Relaxed point defects in Ba5Sc6O14 (Cmc21)

Each is one defect in a periodic cell, named by the atoms that it adds and removes. Nearby atoms may have rearranged, and its site needn't be the most stable one. Unless it was free, the lattice is the bulk crystal's, which may come from another functional.

One interstitial F atom (Ba20FO56Sc24, charge -1), loosely relaxed in r2SCAN:
101
Lattice="0 -12.1874 0 12.9332 0 0 6.4666 -6.0937 11.6644" pbc="T T T"
Ba 12.925 -11.937 0.006
Ba 6.459 -5.873 0.113
Ba 4.666 -2.074 0.544
Ba 8.278 -2.066 0.543
Ba 1.836 -8.178 0.562
Ba 11.104 -8.178 0.566
O 6.468 -12.169 1.166
O 12.944 -6.067 1.17
O 12.936 -9.813 1.526
O 6.475 -3.669 1.482
O 6.474 -8.47 1.734
O 3.768 -6.411 1.825
O 9.213 -6.41 1.824
O 2.845 -12.488 1.882
O 10.102 -12.478 1.883
O 2.818 -3.393 1.933
O 10.127 -3.386 1.931
O 3.584 -9.411 2.028
O 9.352 -9.401 2.03
O 12.939 -1.656 1.976
Sc 4.801 -7.933 2.698
Sc 8.141 -7.908 2.702
Sc 1.823 -1.824 2.711
Sc 11.121 -1.818 2.71
Sc 6.47 -12.061 3.125
Sc 3.117 -10.973 3.139
Sc 9.821 -10.96 3.139
F 6.52 -6.11 3.1
Sc 12.942 -5.929 3.119
Sc 3.391 -4.908 3.082
Sc 9.564 -4.901 3.083
Sc 6.483 -3.798 3.417
Sc 12.94 -9.722 3.459
O 6.474 -13.956 3.74
O 12.945 -7.783 3.83
O 14.638 -5.353 4.045
O 11.25 -5.346 4.046
O 4.798 -11.454 4.085
O 8.139 -11.45 4.082
O 11.295 -10.385 4.374
O 14.579 -10.399 4.375
O 4.731 -4.173 4.373
O 8.238 -4.15 4.381
O 4.51 -7.939 4.648
O 14.92 -13.951 4.654
O 10.959 -13.946 4.654
O 8.438 -7.941 4.651
Ba 4.478 -13.792 5.502
Ba 8.47 -13.777 5.503
Ba 10.88 -7.626 5.542
Ba 15.003 -7.623 5.545
Ba 6.469 -6.348 5.845
Ba 12.937 -12.397 5.855
Ba 11.099 -3.987 6.331
Ba 14.757 -3.985 6.329
Ba 4.653 -10.111 6.372
Ba 8.277 -10.102 6.367
O 6.464 -12.234 7.001
O 12.934 -6.084 7.005
O 12.929 -14.552 7.335
O 6.463 -8.474 7.348
O 10.091 -11.828 7.709
O 15.773 -11.828 7.716
O 9.304 -5.761 7.692
O 16.555 -5.765 7.688
O 9.292 -14.888 7.764
O 16.568 -14.892 7.76
O 12.932 -10.487 7.837
O 10.105 -8.78 7.783
O 15.762 -8.781 7.789
O 6.462 -4.441 7.92
Sc 8.304 -16.438 8.581
Sc 17.553 -16.442 8.581
Sc 11.118 -10.328 8.571
Sc 14.745 -10.327 8.575
Sc 9.809 -13.367 8.922
Sc 16.057 -13.372 8.922
Sc 6.466 -12.364 8.952
Sc 9.597 -7.262 8.953
Sc 16.266 -7.26 8.958
Sc 12.932 -6.205 8.968
Sc 12.931 -14.603 9.268
Sc 6.463 -8.551 9.274
O 6.46 -10.497 9.644
O 12.929 -16.536 9.673
O 8.135 -12.954 9.913
O 17.733 -12.962 9.911
O 11.27 -6.82 9.926
O 14.593 -6.817 9.928
O 11.279 -13.921 10.152
O 14.584 -13.92 10.151
O 8.119 -7.881 10.164
O 17.745 -7.872 10.169
O 8.518 -16.471 10.524
O 17.336 -16.473 10.523
O 10.934 -10.377 10.513
O 14.929 -10.372 10.517
Ba 8.493 -10.655 11.39
Ba 17.365 -10.666 11.393
Ba 10.989 -16.672 11.51
Ba 14.864 -16.658 11.518

One interstitial F atom (Ba20FO56Sc24, charge +1), loosely relaxed in r2SCAN:
101
Lattice="0 -12.1874 0 12.9332 0 0 6.4666 -6.0937 11.6644" pbc="T T T"
Ba 1.87 -8.337 0.487
Ba 11.054 -8.335 0.487
Ba 4.67 -2.16 0.539
Ba 8.249 -2.158 0.542
O 6.46 -12.215 1.151
F 12.928 -6.054 1.154
O 12.928 -9.842 1.447
O 6.46 -3.808 1.504
O 12.928 -2.102 1.763
O 2.949 -12.618 1.894
O 9.975 -12.616 1.893
O 3.698 -9.552 1.914
O 9.223 -9.552 1.912
O 3.518 -6.492 1.887
O 9.406 -6.491 1.885
O 2.801 -3.456 1.941
O 10.123 -3.454 1.939
O 6.461 -7.699 2.056
O 12.928 -12.999 2.569
Sc 4.633 -7.961 2.724
Sc 8.291 -7.96 2.722
Sc 1.857 -1.867 2.755
Sc 11.066 -1.866 2.756
Sc 6.46 -12.095 3.114
Sc 3.159 -11.048 3.096
Sc 9.763 -11.047 3.095
Sc 3.323 -4.951 3.119
Sc 9.601 -4.949 3.117
Sc 12.927 -5.966 3.219
Sc 12.926 -9.808 3.376
Sc 6.463 -3.717 3.431
O 12.927 -7.832 3.734
O 6.463 -13.959 3.802
O 4.812 -11.476 4.096
O 8.107 -11.472 4.093
O 11.297 -5.369 4.108
O 14.558 -5.371 4.108
O 11.264 -10.44 4.278
O 14.588 -10.442 4.275
O 4.811 -4.393 4.325
O 8.113 -4.396 4.325
O 10.869 -14.122 4.673
O 14.985 -14.121 4.673
O 4.447 -7.943 4.661
O 8.475 -7.944 4.659
Ba 14.947 -7.726 5.548
Ba 4.459 -13.777 5.587
Ba 8.465 -13.773 5.586
Ba 10.908 -7.72 5.551
Ba 12.928 -12.499 5.757
Ba 6.462 -6.384 5.851
Ba 4.668 -10.14 6.363
Ba 8.249 -10.14 6.363
Ba 11.105 -4.071 6.412
Ba 14.746 -4.068 6.415
O 6.46 -12.289 7.029
O 12.928 -6.255 6.956
O 12.924 -14.587 7.334
O 6.459 -8.514 7.368
O 10.066 -11.926 7.682
O 15.782 -11.925 7.679
O 12.924 -10.556 7.716
O 9.317 -5.833 7.709
O 16.533 -5.832 7.708
O 9.269 -14.956 7.798
O 16.583 -14.956 7.798
O 10.092 -8.874 7.757
O 15.759 -8.874 7.758
O 6.459 -4.515 7.866
Sc 11.125 -10.424 8.497
Sc 14.723 -10.424 8.495
Sc 8.284 -16.526 8.564
Sc 17.567 -16.527 8.564
Sc 9.804 -13.434 8.941
Sc 16.046 -13.432 8.936
Sc 9.585 -7.365 8.934
Sc 16.269 -7.364 8.934
Sc 12.928 -6.361 8.911
Sc 6.46 -12.405 8.98
Sc 12.927 -14.711 9.259
Sc 6.461 -8.612 9.291
O 12.927 -16.668 9.573
O 6.46 -10.551 9.695
O 8.133 -12.996 9.947
O 17.718 -12.995 9.943
O 11.274 -6.957 9.896
O 14.581 -6.958 9.897
O 11.266 -14.059 10.163
O 14.588 -14.058 10.163
O 8.135 -7.974 10.179
O 17.719 -7.974 10.179
O 10.964 -10.477 10.446
O 14.887 -10.476 10.445
O 8.472 -16.584 10.513
O 17.379 -16.583 10.514
Ba 8.591 -10.67 11.326
Ba 17.26 -10.671 11.322
Ba 10.938 -16.863 11.372
Ba 14.912 -16.863 11.37
Ba 6.46 -18.093 11.642
Ba 12.926 -12.018 11.651

One interstitial F atom (Ba20FO56Sc24, atomic moments summing to 0.9 μB), relaxed in r2SCAN:
101
Lattice="0 -12.1874 0 12.9332 0 0 6.4666 -6.0937 11.6644" pbc="T T T"
Ba 11.092 -8.199 0.506
Ba 1.787 -8.115 0.526
Ba 4.685 -2.138 0.526
Ba 8.335 -2.118 0.512
O 6.433 -12.157 1.129
O 12.924 -6.037 1.174
O 12.91 -9.776 1.513
O 6.489 -3.762 1.516
O 2.879 -12.491 1.803
O 10.117 -12.497 1.859
O 3.588 -9.479 1.946
O 9.27 -9.469 1.932
O 6.443 -7.824 1.923
O 3.62 -6.438 1.882
O 9.295 -6.422 1.872
O 2.813 -3.366 1.9
O 10.125 -3.397 1.969
O 12.94 -1.629 2.011
Sc 4.644 -7.951 2.707
Sc 8.243 -7.925 2.69
Sc 1.84 -1.79 2.682
Sc 11.12 -1.824 2.721
Sc 6.442 -12.028 3.085
Sc 3.111 -11.012 3.11
Sc 9.807 -10.978 3.089
Sc 12.922 -5.911 3.123
Sc 3.332 -4.88 3.065
Sc 9.586 -4.906 3.115
Sc 12.945 -9.695 3.44
Sc 6.481 -3.659 3.441
O 6.464 -13.895 3.775
O 12.967 -7.759 3.856
O 8.116 -11.418 4.038
O 4.793 -11.436 4.072
O 11.255 -5.345 4.126
O 14.584 -5.283 4.072
O 14.574 -10.42 4.333
O 11.259 -10.327 4.323
O 4.805 -4.32 4.294
O 8.147 -4.291 4.362
O 14.97 -13.895 4.63
O 8.417 -7.876 4.637
O 10.905 -13.958 4.67
O 4.483 -7.905 4.658
Ba 10.815 -7.699 5.462
Ba 15.062 -7.553 5.536
Ba 4.501 -13.786 5.609
Ba 8.432 -13.67 5.554
Ba 12.924 -12.357 5.85
Ba 6.468 -6.341 5.902
Ba 10.942 -3.922 6.336
Ba 14.667 -3.836 6.281
Ba 4.605 -10.147 6.367
Ba 8.219 -10.115 6.362
O 6.417 -12.233 6.968
F 12.746 -6.155 6.988
O 12.787 -14.542 7.328
O 6.45 -8.553 7.28
O 16.06 -5.694 7.615
O 15.673 -11.899 7.707
O 10.046 -11.833 7.681
O 10.057 -8.757 7.734
O 9.118 -5.746 7.698
O 6.298 -4.206 7.692
O 16.479 -14.951 7.763
O 9.183 -14.864 7.782
O 12.884 -10.439 7.816
O 15.733 -8.78 7.774
Sc 8.089 -16.391 8.519
Sc 11.057 -10.314 8.534
Sc 17.444 -16.6 8.55
Sc 14.709 -10.345 8.554
Sc 15.975 -13.446 8.932
Sc 9.719 -13.337 8.932
Sc 6.375 -12.312 8.936
Sc 9.442 -7.286 8.909
Sc 16.218 -7.228 8.916
Sc 12.85 -6.29 9.042
O 5.303 -6.515 9.106
Sc 6.257 -8.418 9.213
Sc 12.798 -14.655 9.257
O 12.773 -16.621 9.599
O 6.3 -10.441 9.57
O 17.652 -12.956 9.882
O 8.057 -12.869 9.905
O 11.168 -6.882 9.879
O 14.488 -6.873 9.934
O 14.454 -14.007 10.136
O 7.996 -7.943 10.114
O 11.163 -13.976 10.166
O 17.399 -8.183 10.394
O 8.309 -16.458 10.462
O 17.204 -16.326 10.486
O 10.85 -10.379 10.473
O 14.829 -10.444 10.493
Ba 8.342 -10.519 11.316
Ba 10.724 -16.792 11.39
Ba 14.818 -16.677 11.407
Ba 17.295 -10.713 11.384
Ba 19.241 -18.003 11.644
Ba 12.851 -11.968 11.653
